Relaxed point defects in In2Te5O13 (P-1)

Each is one defect in a periodic cell, named by the atoms that it adds and removes. Nearby atoms may have rearranged, and its site needn't be the most stable one. Unless it was free, the lattice is the bulk crystal's, which may come from another functional.

O in place of one Te atom (In12O79Te29, charge -3, atomic moments summing to 0.9 μB), loosely relaxed in r2SCAN+rVV10:
120
Lattice="-9.0262 -8.245 -0.0059 7.3741 0.4807 10.4061 -10.9417 8.3429 0.0102" pbc="T T T"
O -9.715 1.488 0.101
O -16.331 1.557 0.109
Te -9.481 -3.134 0.336
Te -13.755 5.169 0.267
Te -7.122 5.152 0.27
O -7.86 -5.5 0.548
O -12.178 2.777 0.468
O -5.031 2.663 0.624
O -14.166 0.109 0.9
O -7.539 0.065 0.894
Te -12.655 -1.124 1.024
Te -6.011 -1.087 1.022
O -0.771 0.032 0.999
Te -10.108 7.23 0.97
O -5.43 -4.16 1.218
O -9.747 4.108 1.211
O -11.614 -3.679 1.282
O -11.647 0.233 1.902
O -18.213 0.329 1.928
O -5.013 0.257 1.931
In -9.408 0.432 1.951
In -2.776 0.491 1.962
In -16.007 0.557 2.011
O -10.253 -5.872 2.241
O -7.859 2.396 2.222
O -2.675 -1.71 2.347
O -14.542 2.438 2.256
O -9.405 -1.674 2.495
In -12.427 2.267 2.536
O -7.037 6.661 2.462
In -8.164 -6.043 2.594
In -5.772 2.305 2.65
O -6.594 -1.754 2.907
O -13.269 -1.693 2.905
O -3.671 2.33 2.891
Te -11.39 -4.514 2.951
O -10.825 6.633 3.025
O -6.064 -6.05 3.111
Te -4.758 -4.685 3.099
O -10.326 2.168 3.061
Te -9.049 3.571 3.097
O -12.409 4.281 3.202
O -8.27 -4.032 3.32
O -5.973 4.311 3.283
Te -1.518 -2.263 3.762
Te -8.201 -2.238 3.845
Te -5.87 6.106 3.839
O -2.068 0.146 4.025
O -8.545 0.164 4.036
O -15.214 0.24 4.067
O -12.758 1.437 4.487
O 0.448 1.368 4.536
O -6.096 1.442 4.573
O -4.139 -5.391 4.932
Te -11.426 -0.516 4.946
O -8.433 2.875 4.914
Te -4.77 -0.657 5.018
Te 1.854 -0.586 5.012
O -1.923 2.802 5.137
O -10.673 -2.236 5.41
Te -1.22 1.105 5.444
Te -7.759 1.151 5.439
O -8.309 6.032 5.429
O -4.167 -2.385 5.507
Te -14.377 1.243 5.477
O -13.063 -0.838 5.842
O 0.237 -0.968 5.89
O -6.442 -0.83 5.921
O -10.613 0.462 6.333
O -3.952 0.357 6.387
O 2.674 0.393 6.421
Te -6.743 -5.449 6.594
Te -4.321 2.784 6.589
Te -11.114 2.876 6.562
O -1.891 -5.867 7.147
O -0.044 -3.698 7.148
O -6.982 -3.646 7.06
O -4.278 4.575 7.136
Te -10.151 -2.958 7.259
O -2.26 -1.707 7.348
Te -7.812 5.313 7.304
O -6.492 6.656 7.328
Te -3.525 -3.122 7.424
O -8.888 -1.556 7.353
O 0.651 2.182 7.455
O -5.964 2.283 7.479
In -4.423 6.589 7.835
O -5.498 -5.907 7.902
In -6.8 -1.711 7.881
In -0.145 -1.739 7.864
O -3.185 2.202 7.995
O 1.976 -1.83 8.141
O -10.086 2.269 8.079
O -2.324 6.484 8.087
O -4.708 -1.879 8.21
In -3.185 0.039 8.45
O 5.777 0.224 8.421
In -9.91 0.154 8.451
In 3.552 0.211 8.52
O -0.95 0.253 8.461
O -7.631 0.36 8.48
O -2.768 -3.601 9.208
O -7.103 4.687 9.164
O -0.579 4.754 9.178
Te 0.047 1.637 9.286
Te -6.591 1.662 9.36
O -5.071 0.49 9.465
O 1.601 0.519 9.518
Te -2.619 -6.707 9.643
O -11.74 0.433 9.621
O -0.399 -2.194 9.926
O -7.136 -2.097 9.941
O -4.697 6.055 9.91
Te 1.15 -4.644 10.128
O 1.4 3.495 10.14
Te -3.117 3.649 10.121
O 3.695 -1.078 10.261
O -2.891 -0.956 10.346
O -9.606 -0.909 10.327
O 4.585 1.511 10.307

O in place of one Te atom (In12O79Te29, charge -5, atomic moments summing to 0.8 μB), loosely relaxed in r2SCAN+rVV10:
120
Lattice="-9.0262 -8.245 -0.0059 7.3741 0.4807 10.4061 -10.9417 8.3429 0.0102" pbc="T T T"
O -9.708 1.447 0.033
O -16.28 1.583 0.066
Te -9.505 -3.135 0.291
Te -6.911 4.73 0.309
Te -13.742 5.149 0.259
O -7.848 -5.529 0.431
O -12.156 2.768 0.465
O -5.933 3.096 0.544
Te -9.878 7.229 0.716
O -7.575 -0.01 0.818
O -0.738 0.125 0.92
O -14.103 0.202 0.863
Te -6.009 -1.107 0.983
Te -12.665 -1.133 1.083
O -5.437 -4.156 1.173
O -9.672 4.036 1.184
O -11.762 -3.535 1.383
O -5.019 0.246 1.82
In -2.753 0.37 1.839
O -11.587 0.223 1.855
O -18.174 0.306 1.867
In -9.392 0.449 1.979
In -15.974 0.457 1.961
O -10.25 -5.751 2.148
O -2.541 -1.755 2.315
O -15.785 -1.679 2.303
O -7.99 2.17 2.335
O -14.529 2.477 2.256
O -9.329 -1.714 2.425
In -8.192 -6.061 2.466
In -12.42 2.246 2.537
In -5.806 2.383 2.546
O -3.682 2.175 2.621
O -6.551 -1.637 2.938
O -13.219 -1.459 2.928
O -6.078 -6.118 3.009
Te -2.562 3.675 2.953
Te -4.835 -4.712 3.063
O -10.385 2.103 3.119
O -7.928 -4.033 3.166
Te -9.037 3.514 3.178
O -6.8 4.2 3.248
O -12.307 4.255 3.217
O -10.692 6.576 3.211
O -4.381 4.282 3.705
Te -8.143 -2.282 3.79
Te -1.421 -2.308 3.789
Te -5.76 5.801 3.75
O -2.046 0.173 3.967
O -8.602 0.063 4.11
O -15.362 0.221 4.08
O -12.838 1.397 4.466
O -6.111 1.408 4.472
O 0.413 1.475 4.456
O -4.225 -5.415 4.916
O -2.037 2.869 4.924
Te -4.744 -0.665 4.962
Te 1.827 -0.581 4.964
Te -11.442 -0.534 4.959
O -8.492 2.791 5.002
Te -1.232 1.166 5.336
O -10.697 -2.259 5.425
Te -7.725 1.084 5.436
Te -14.475 1.197 5.417
O -8.409 6.047 5.442
O -4.134 -2.391 5.461
O -13.079 -0.88 5.841
O -6.406 -0.862 5.881
O 0.186 -0.791 5.907
O -3.914 0.345 6.322
O -10.675 0.438 6.382
O 2.65 0.393 6.39
Te -6.747 -5.466 6.54
Te -4.373 2.808 6.537
Te -11.094 2.895 6.513
O -6.925 -3.64 6.972
O 0.094 -3.642 6.991
O -4.396 4.571 7.141
O -1.855 -5.719 7.171
Te -10.126 -2.995 7.263
O -2.256 -1.732 7.336
Te -7.837 5.334 7.289
O -6.524 6.686 7.329
Te -3.554 -3.121 7.389
O -8.894 -1.567 7.353
O -6.003 2.27 7.4
O 0.667 2.211 7.463
O -5.5 -5.909 7.85
In -0.156 -1.725 7.817
In -4.427 6.591 7.816
In -6.802 -1.72 7.871
O -3.181 2.234 7.904
O -10.005 2.316 8.007
O -4.709 -1.844 8.15
O 1.953 -1.825 8.156
O -2.326 6.355 8.158
In -3.181 0.071 8.418
In -9.837 0.198 8.43
O 5.758 0.223 8.405
O -0.951 0.287 8.429
In 3.547 0.222 8.501
O -7.596 0.332 8.485
O -0.398 4.567 9.097
O -2.879 -3.606 9.208
O -7.131 4.698 9.152
Te 0.054 1.631 9.314
Te -6.556 1.665 9.344
O -5.043 0.529 9.383
O -11.766 0.484 9.46
O 1.605 0.491 9.49
Te -2.666 -6.672 9.622
O -0.444 -2.26 9.855
O -7.121 -2.165 9.903
O -4.712 6.032 9.867
Te 1.183 -4.642 10.063
Te -3.091 3.633 10.11
O 4.507 1.537 10.231
O 3.714 -1.077 10.286
O -2.894 -0.968 10.296
O -9.719 -0.744 10.345

O in place of one In atom (In11O79Te30, charge +1), loosely relaxed in r2SCAN+rVV10:
120
Lattice="-9.0262 -8.245 -0.0059 7.3741 0.4807 10.4061 -10.9417 8.3429 0.0102" pbc="T T T"
O -16.204 1.578 0.031
O -10.386 -1.501 0.095
O -3.089 1.461 0.118
O -9.479 1.576 0.08
Te -9.481 -3.188 0.327
Te -13.821 5.141 0.318
O -7.817 -5.554 0.37
Te -7.145 5.157 0.353
O -12.087 2.761 0.533
O -5.55 2.781 0.634
Te -12.272 -1.059 0.708
Te -5.725 -1.051 0.854
O -0.879 0.032 0.909
O -14.144 0.188 0.878
O -7.479 0.158 0.922
Te -10.293 7.194 1.021
O -5.448 -4.129 1.131
O -12.12 -4.129 1.243
O -9.758 4.171 1.276
O -11.484 0.249 1.837
O -18.258 0.28 1.828
In -16.029 0.388 1.908
O -4.898 0.192 2.011
In -9.305 0.449 2.106
In -2.656 0.493 2.064
O -10.204 -5.823 2.202
O -14.461 2.544 2.195
O -7.883 2.418 2.335
In -8.079 -5.992 2.427
O -8.995 -1.737 2.395
O -6.742 6.484 2.357
O -2.704 -1.676 2.494
In -12.41 2.276 2.589
In -5.764 2.252 2.653
O -6.001 -6.168 2.904
O 0.123 -1.658 2.972
Te -4.79 -4.727 3.056
O -10.335 2.167 3.133
O -3.631 2.187 3.133
Te -2.366 3.589 3.105
Te -9.072 3.569 3.223
O -12.311 4.322 3.249
O -7.858 -4.041 3.326
O -13.036 -1.843 3.273
O -6.309 -1.738 3.495
O -5.722 4.121 3.67
Te -1.487 -2.257 3.835
Te -5.711 6.022 3.922
Te -8.163 -2.312 3.979
O -15.273 0.183 3.99
O -1.781 0.191 4.082
O -8.596 0.072 4.151
O 0.698 1.381 4.355
O -6.175 1.239 4.474
O -12.831 1.473 4.524
Te -5.072 -0.93 4.77
O -4.262 -5.444 4.875
Te 1.853 -0.528 4.88
O -1.586 2.911 4.914
Te -11.53 -0.57 4.972
O -8.465 2.862 5.007
O -4.455 -2.587 5.427
Te -14.498 1.182 5.388
Te -0.885 1.211 5.397
O -10.842 -2.288 5.491
Te -7.763 1.125 5.545
O -8.655 6.058 5.536
O -13.188 -0.739 5.911
O 0.118 -0.561 5.874
O -6.453 -0.787 6.049
O 2.676 0.472 6.248
Te -4.72 3.043 6.174
Te -6.996 -5.415 6.426
O -10.745 0.433 6.409
O -2.688 0.798 6.358
Te -11.039 2.81 6.628
O 0.199 2.129 6.828
O -4.769 4.735 6.889
O -2.277 -1.888 7.035
O -6.215 2.33 7.002
O -7.437 -3.719 7.066
O 0.105 -3.735 7.17
Te -3.601 -3.143 7.33
Te -10.219 -3.017 7.332
Te -7.989 5.385 7.319
O -8.99 -1.576 7.394
O -6.669 6.757 7.381
O -1.735 -5.972 7.526
O -3.057 1.148 7.638
O -3.389 2.569 7.666
In -0.339 -1.744 7.832
In -4.534 6.654 7.835
In -6.897 -1.768 7.903
O -9.885 2.235 8.023
O 2.896 2.284 8.027
O -4.866 -2.091 8.202
O 1.813 -1.725 8.175
O -2.462 6.344 8.193
In -9.896 0.102 8.441
In 3.38 0.163 8.376
O 5.597 0.334 8.498
O -0.823 0.203 8.571
O -7.635 0.273 8.572
O -2.85 -3.605 9.208
O -7.221 4.754 9.23
O -0.597 4.695 9.267
Te -2.344 -6.623 9.38
O -11.797 0.485 9.483
O -5.038 0.504 9.507
Te -6.701 1.574 9.567
Te -0.177 1.563 9.59
O 1.695 0.525 9.687
O -7.135 -2.299 9.94
O -0.491 -2.23 9.93
O -4.836 6.115 9.894
Te 1.236 -4.612 10.027
Te -5.561 -4.617 10.19
Te -3.067 3.73 10.185
O 3.573 -1.014 10.397
O -9.582 -0.9 10.377

O in place of one In atom (In11O79Te30, charge +3), loosely relaxed in r2SCAN+rVV10:
120
Lattice="-9.0262 -8.245 -0.0059 7.3741 0.4807 10.4061 -10.9417 8.3429 0.0102" pbc="T T T"
O -8.051 -5.69 -0.003
O -3.21 1.37 0.01
O -9.681 1.558 0.031
Te -9.474 -3.098 0.195
O -16.521 1.26 0.191
Te -7.074 5.061 0.221
Te -14.041 5.185 0.37
O -5.632 2.743 0.454
O -12.222 2.793 0.537
O -7.582 0.174 0.764
Te -10.556 6.861 0.848
Te -6.021 -1.015 0.932
O -0.931 -0.096 0.894
O -14.153 0.119 0.898
Te -12.636 -1.098 1.075
O -12.246 -4.185 1.173
O -4.732 -3.76 1.238
O -9.727 4.124 1.232
O -11.661 0.297 1.908
O -5.075 0.282 1.886
In -9.471 0.541 1.879
In -2.767 0.483 1.951
In -16.071 0.407 2.085
O -15.741 -1.74 2.235
O -1.354 2.243 2.151
O -7.991 2.308 2.348
O -3.027 -1.688 2.426
O -14.828 2.276 2.415
O -9.383 -1.561 2.457
In -12.62 2.208 2.568
In -5.838 2.246 2.553
O -11.251 6.091 2.622
O -6.313 -5.564 2.684
O -6.65 -1.664 2.89
O -13.1 -1.652 2.978
Te -2.425 3.436 3.041
O -8.933 8.038 3.002
Te -4.592 -4.462 3.132
O -3.78 2.108 3.141
O -10.494 2.269 3.117
Te -9.138 3.587 3.124
O -13.351 4.216 3.166
O -5.748 4.204 3.281
O -7.486 -5.097 3.377
Te -1.828 -2.304 3.749
Te -5.751 6 3.775
Te -8.216 -1.804 3.911
O -2.016 -0.036 4.028
O -15.199 0.116 4.063
O -8.556 0.111 4.154
O 0.465 1.128 4.539
O -7.137 -4.546 4.606
O -6.157 1.489 4.585
O -12.962 1.692 4.635
Te 1.65 -0.423 4.794
Te -4.771 -0.488 4.924
O -1.773 2.744 4.902
Te -11.422 -0.436 5.033
O -8.569 2.833 5.036
O -4.708 -5.584 5.149
O -8.273 6.38 5.193
O -10.629 -2.135 5.341
O -4.005 -2.212 5.356
Te -1.227 1.012 5.423
Te -14.539 1.109 5.511
Te -7.699 1.245 5.621
O 0.135 -1.121 5.669
O -6.443 -0.868 5.807
O -13.047 -0.781 5.918
O 2.679 0.692 5.918
O -3.962 0.49 6.322
Te -6.52 -5.524 6.401
O -10.576 0.541 6.462
Te -11.02 2.867 6.723
Te -4.478 2.929 6.663
O -6.234 -3.739 6.872
Te -10.109 -3.068 7.213
Te -3.519 -3.013 7.234
O -8.777 -1.729 7.207
Te -7.77 5.556 7.215
O -2.191 -1.65 7.286
O 0.85 2.397 7.265
O -6.467 6.9 7.33
O -6.12 2.22 7.374
O -4.679 4.643 7.412
O 0.208 -3.784 7.517
O -1.672 -5.964 7.581
O -5.396 -6.114 7.779
In -6.738 -1.796 7.77
In -0.126 -1.697 7.808
O 1.991 -1.522 7.941
In -4.355 6.694 7.926
O -11.261 -1.82 8.018
O -3.342 2.304 8.049
O -4.654 -1.761 8.062
O -9.841 2.236 8.179
In -3.203 0.111 8.39
O -0.921 0.336 8.39
In -9.845 -0.025 8.476
O -7.607 0.214 8.493
In 3.602 0.207 8.604
O 5.78 0.273 8.552
O -2.902 -3.552 9.14
O -0.462 4.625 9.062
O -7.277 4.911 9.092
Te 0.027 1.671 9.333
Te -6.639 1.558 9.395
Te -2.261 -6.624 9.508
O -11.748 0.437 9.507
O -5.064 0.502 9.49
O 1.598 0.559 9.491
O -7.045 -2.343 9.82
O -0.418 -2.202 9.879
Te -9.873 3.355 9.923
Te -5.582 -4.647 10.099
Te -3.194 3.693 10.128
O -4.229 6.27 10.082
O -9.55 -1.06 10.27
O -2.899 -0.916 10.289
O 3.612 -0.956 10.373

O in place of one In atom (In11O79Te30, charge -1), loosely relaxed in r2SCAN+rVV10:
120
Lattice="-9.0262 -8.245 -0.0059 7.3741 0.4807 10.4061 -10.9417 8.3429 0.0102" pbc="T T T"
O -16.381 1.498 0.005
O -9.736 1.451 0.079
O -3.082 1.467 0.141
Te -13.768 5.201 0.193
Te -9.39 -3.193 0.277
Te -7.112 5.15 0.258
O -12.217 2.742 0.447
O -5.553 2.791 0.511
O -7.517 0.029 0.939
O -0.852 0.001 0.855
O -14.18 0.084 0.894
Te -12.688 -1.13 1.033
Te -5.919 -1.052 1.015
Te -10.231 7.233 1.055
O -5.537 -4.192 1.163
O -9.78 4.068 1.226
O -12.179 -4.121 1.281
In -16.125 0.427 1.837
O -18.223 0.244 1.93
O -11.669 0.207 1.902
O -4.974 0.273 1.95
In -9.45 0.352 1.91
In -2.627 0.531 2.042
O -14.732 2.372 2.23
O -7.925 2.325 2.272
O -1.294 2.313 2.312
O -2.745 -1.648 2.396
O -6.99 6.535 2.355
O -9.302 -1.788 2.496
In -12.535 2.232 2.5
In -5.8 2.257 2.583
O -7.584 -5.046 2.8
O -13.282 -1.692 2.915
O -10.898 6.578 2.919
Te -4.764 -4.544 2.965
O -6.521 -1.755 2.995
O -10.415 2.112 3.043
Te -9.136 3.506 3.093
O -12.606 4.268 3.094
O -3.758 2.192 3.208
Te -2.378 3.509 3.187
O -6.368 -5.697 3.256
O -5.931 4.227 3.371
Te -1.587 -2.302 3.742
Te -5.895 6.035 3.804
O -7.988 -4.163 3.879
Te -8.126 -2.068 3.946
O -8.533 0.067 4.043
O -15.453 0.274 3.957
O -1.983 0.063 4.132
O -12.909 1.459 4.448
O -6.154 1.441 4.571
O 0.529 1.323 4.767
O -4.295 -5.369 4.864
Te 1.731 -0.457 4.925
Te -4.746 -0.552 4.995
Te -11.491 -0.536 4.956
O -8.575 2.776 4.956
O -1.847 2.796 5.049
Te -14.578 1.239 5.326
O -10.737 -2.242 5.42
O -8.396 6.091 5.417
O -4.071 -2.283 5.472
Te -7.774 1.123 5.477
Te -1.161 1.054 5.531
O -13.125 -0.829 5.844
O 0.143 -0.974 5.858
O -6.433 -0.879 5.851
O -10.633 0.458 6.318
O -4.007 0.411 6.433
O 2.621 0.424 6.36
Te -6.758 -5.469 6.606
Te -11.055 2.84 6.583
Te -4.346 2.81 6.605
O -6.692 -3.679 7.184
O -0.056 -3.735 7.181
O -4.299 4.599 7.153
Te -7.824 5.364 7.176
Te -10.177 -2.977 7.263
Te -3.52 -3.013 7.328
O -8.866 -1.604 7.292
O -6.494 6.711 7.262
O -2.222 -1.636 7.378
O -1.701 -6.033 7.471
O -5.994 2.286 7.474
O 0.678 2.286 7.593
In -0.117 -1.719 7.839
In -4.422 6.629 7.842
In -6.786 -1.691 7.854
O -9.813 2.266 7.909
O -5.539 -6.025 7.956
O -3.209 2.238 8.016
O 1.988 -1.805 8.114
O -2.303 6.485 8.119
O -4.684 -1.807 8.181
In -9.839 0.136 8.417
In 3.523 0.097 8.399
In -3.146 0.09 8.512
O -7.57 0.311 8.462
O -0.906 0.292 8.532
O 5.755 0.268 8.48
O -7.064 4.742 9.092
O -0.481 4.701 9.148
O -2.867 -3.577 9.204
Te -6.58 1.66 9.342
Te -2.261 -6.626 9.407
Te 0.072 1.652 9.411
O -11.686 0.532 9.49
O -5.051 0.493 9.51
O 1.628 0.501 9.564
O -7.067 -2.224 9.929
O -0.37 -2.225 9.905
O -4.683 6.039 9.895
Te 1.157 -4.674 9.958
Te -3.145 3.625 10.116
Te -5.483 -4.604 10.186
O 3.742 -0.98 10.241
O -9.5 -0.915 10.27
O -0.599 -5.04 10.401
O -2.833 -0.991 10.392

O in place of one In atom (In11O79Te30, charge -3), loosely relaxed in r2SCAN+rVV10:
120
Lattice="-9.0262 -8.245 -0.0059 7.3741 0.4807 10.4061 -10.9417 8.3429 0.0102" pbc="T T T"
O -10.41 -1.458 0.091
O -16.304 1.533 0.129
O -3.078 1.467 0.083
Te -9.544 -3.153 0.335
O -9.687 1.597 0.251
Te -7.081 5.146 0.297
Te -13.783 5.224 0.311
O -7.869 -5.589 0.542
O -5.537 2.835 0.513
O -12.201 2.867 0.6
Te -12.349 -1.009 0.732
O -14.12 0.182 0.836
O -0.866 0.005 0.918
O -7.591 0.056 0.932
Te -6.043 -1.036 0.953
Te -10.289 7.173 1.07
O -5.47 -4.184 1.237
O -12.095 -4.143 1.198
O -9.78 4.215 1.373
O -18.276 0.248 1.93
O -11.586 0.277 1.896
O -5.039 0.251 1.924
In -2.794 0.397 1.936
In -15.988 0.466 1.974
In -9.382 0.458 2.051
O -10.282 -5.93 2.226
O -15.805 -1.658 2.325
O -14.569 2.419 2.298
O -7.933 2.4 2.344
O -2.739 -1.751 2.408
O -9.397 -1.719 2.52
In -5.824 2.244 2.542
In -8.197 -6.108 2.629
In -12.459 2.262 2.618
O -6.596 -1.781 2.894
O -10.908 6.582 2.929
O -3.727 2.161 3.036
O -6.09 -6.141 3.078
Te -4.821 -4.741 3.13
Te -2.411 3.516 3.112
O -13.06 -1.827 3.21
O -10.382 2.211 3.189
O -8.219 -4.087 3.3
Te -9.078 3.582 3.251
O -5.851 4.204 3.313
O -12.53 4.269 3.351
Te -8.163 -2.287 3.836
Te -1.591 -2.259 3.84
Te -5.742 6.003 3.85
O -2.026 0.082 3.997
O -8.565 0.128 4.092
O -15.287 0.187 4.068
O -6.176 1.477 4.545
O 0.416 1.3 4.571
O -12.83 1.438 4.563
O -1.885 2.766 4.931
O -4.237 -5.453 4.965
Te -11.507 -0.654 4.954
Te 1.811 -0.622 4.988
Te -4.741 -0.452 4.955
O -8.524 2.839 5.056
O -10.826 -2.375 5.46
O -4.146 -2.212 5.463
Te -1.297 1.027 5.509
Te -7.768 1.087 5.511
Te -14.474 1.155 5.461
O -8.325 6.025 5.476
O 0.203 -1.1 5.812
O -13.144 -0.826 5.914
O -6.398 -0.712 5.917
O -3.841 0.673 6.156
O -10.691 0.338 6.379
O 2.593 0.387 6.391
Te -4.591 2.913 6.367
Te -6.753 -5.49 6.528
Te -10.979 2.74 6.628
O -6.883 -3.675 6.99
O -5.063 4.671 6.955
O -2.142 -1.852 7.117
O 0.11 -3.858 7.261
Te -10.136 -3.106 7.299
Te -3.559 -3.009 7.29
O -8.908 -1.647 7.346
Te -7.8 5.326 7.324
O -5.966 2.137 7.379
O 0.679 2.257 7.436
O -6.586 6.782 7.419
O -12.628 2.28 7.513
O -2.03 2.13 7.689
O -3.094 3.143 7.657
In -0.189 -1.838 7.841
In -6.786 -1.713 7.807
In -4.49 6.524 7.84
O -5.561 -5.994 7.918
O -9.823 2.143 8.003
O -2.39 6.254 8.137
O -4.762 -1.924 8.211
O 1.927 -1.854 8.184
In -9.854 0.031 8.417
O -0.741 0.112 8.388
In 3.413 0.115 8.479
O -7.586 0.261 8.543
O 5.703 0.263 8.507
O -2.863 -3.581 9.207
Te -0.106 1.609 9.189
O -0.501 4.654 9.218
O -7.162 4.765 9.231
Te -2.293 -6.675 9.362
O -11.724 0.478 9.501
O -4.975 0.581 9.507
Te -6.624 1.613 9.452
O 1.624 0.6 9.601
O -7.089 -2.266 9.872
O -4.721 6.069 9.937
O -0.507 -2.242 9.982
Te -5.51 -4.599 10.125
Te 1.161 -4.671 10.166
O -9.568 -0.958 10.301
Te -3.112 3.717 10.292
O 3.775 -0.934 10.353

O in place of one In atom (In11O79Te30, charge -5), loosely relaxed in r2SCAN+rVV10:
120
Lattice="-9.0262 -8.245 -0.0059 7.3741 0.4807 10.4061 -10.9417 8.3429 0.0102" pbc="T T T"
O -3.054 1.479 0.046
O -16.38 1.532 0.125
O -9.705 1.652 0.072
Te -7.11 5.178 0.247
Te -13.771 5.248 0.302
O -7.889 -5.529 0.53
Te -9.31 -3.119 0.479
O -5.485 2.881 0.486
O -12.216 2.863 0.56
O -10.107 -1.383 0.688
Te -12.57 -1.03 0.932
O -14.198 0.035 0.91
O -0.879 -0.027 0.863
Te -10.281 7.172 1.023
O -7.473 0.144 1.051
O -12.037 -4.166 1.231
O -5.499 -4.143 1.238
O -9.781 4.255 1.29
Te -6.102 -1.173 1.354
In -9.472 0.465 1.808
O -18.3 0.257 1.893
O -4.982 0.321 1.922
O -7.857 -2.302 2.027
O -11.702 0.301 1.972
In -2.82 0.431 1.969
In -16.006 0.537 2.006
O -1.352 2.106 2.24
O -7.928 2.466 2.237
O -14.633 2.386 2.324
O -7.004 6.631 2.425
O -2.732 -1.701 2.456
In -5.797 2.263 2.524
In -8.248 -6.204 2.568
In -12.531 2.304 2.597
O 0.041 -1.699 2.913
O -13.229 -1.747 2.971
O -10.414 2.224 3.014
O -6.139 -6.118 3.052
O -3.734 2.205 3.144
Te -4.887 -4.665 3.176
Te -2.298 3.478 3.163
Te -9.113 3.579 3.158
O -8.92 -4.346 3.316
O -5.976 -1.586 3.299
O -5.968 4.241 3.265
O -12.41 4.312 3.271
Te -1.56 -2.243 3.846
O -8.875 -0.02 3.823
Te -5.839 6.025 3.817
Te -7.611 -2.99 3.867
O -1.984 0.045 4.136
O -15.296 0.215 4.1
O -6.344 1.259 4.359
O 0.485 1.25 4.568
O -12.869 1.571 4.591
Te -11.505 -0.585 4.945
Te -4.866 -0.606 4.897
O -8.619 2.704 4.941
O -4.366 -5.433 5.016
Te 1.859 -0.574 4.97
O -1.808 2.722 4.972
Te -7.98 0.872 5.218
O -10.908 -2.319 5.438
O -4.234 -2.34 5.445
Te -14.503 1.208 5.484
O -8.284 6.052 5.457
Te -1.188 1.005 5.556
O -6.559 -0.963 5.731
O 0.242 -1.018 5.835
O -13.152 -0.721 5.891
O -10.655 0.414 6.315
O 2.645 0.43 6.361
Te -4.344 3.074 6.487
Te -6.794 -5.439 6.562
Te -11.009 2.82 6.595
O -4.642 0.271 6.693
O -5.106 4.855 6.702
O -3.456 1.12 6.762
O -2.172 -1.668 7.074
O 0.015 -3.758 7.17
O -7.01 -3.68 7.159
Te -10.15 -3.05 7.247
Te -7.776 5.362 7.307
Te -3.482 -2.948 7.356
O -8.914 -1.538 7.377
O 0.633 2.212 7.435
O -1.675 -6.013 7.521
O -2.854 3.603 7.494
O -6.591 6.837 7.452
In -6.783 -1.635 7.767
In -4.468 6.541 7.792
O -5.578 -5.948 7.926
In -0.207 -1.722 7.861
O -5.595 2.549 7.867
O -9.823 2.229 7.951
O 1.916 -1.847 8.138
O -2.366 6.372 8.089
O -4.803 -2.002 8.253
In -9.794 0.13 8.415
O -7.468 0.409 8.392
O -0.824 0.214 8.543
In 3.461 0.156 8.513
O 5.739 0.299 8.494
O -2.78 -3.336 9.244
O -0.572 4.688 9.214
O -7.183 4.794 9.245
Te 0.12 1.571 9.334
Te -2.286 -6.643 9.381
Te -6.473 1.682 9.406
O -11.689 0.537 9.507
O 1.688 0.559 9.533
O -4.967 0.532 9.642
O -0.371 -2.27 9.909
O -7.116 -2.176 9.854
O -4.708 6.054 9.89
Te -5.436 -4.55 10.131
Te 1.166 -4.646 10.166
Te -3.156 3.78 10.202
O -9.573 -0.907 10.279
O 3.834 -0.914 10.365
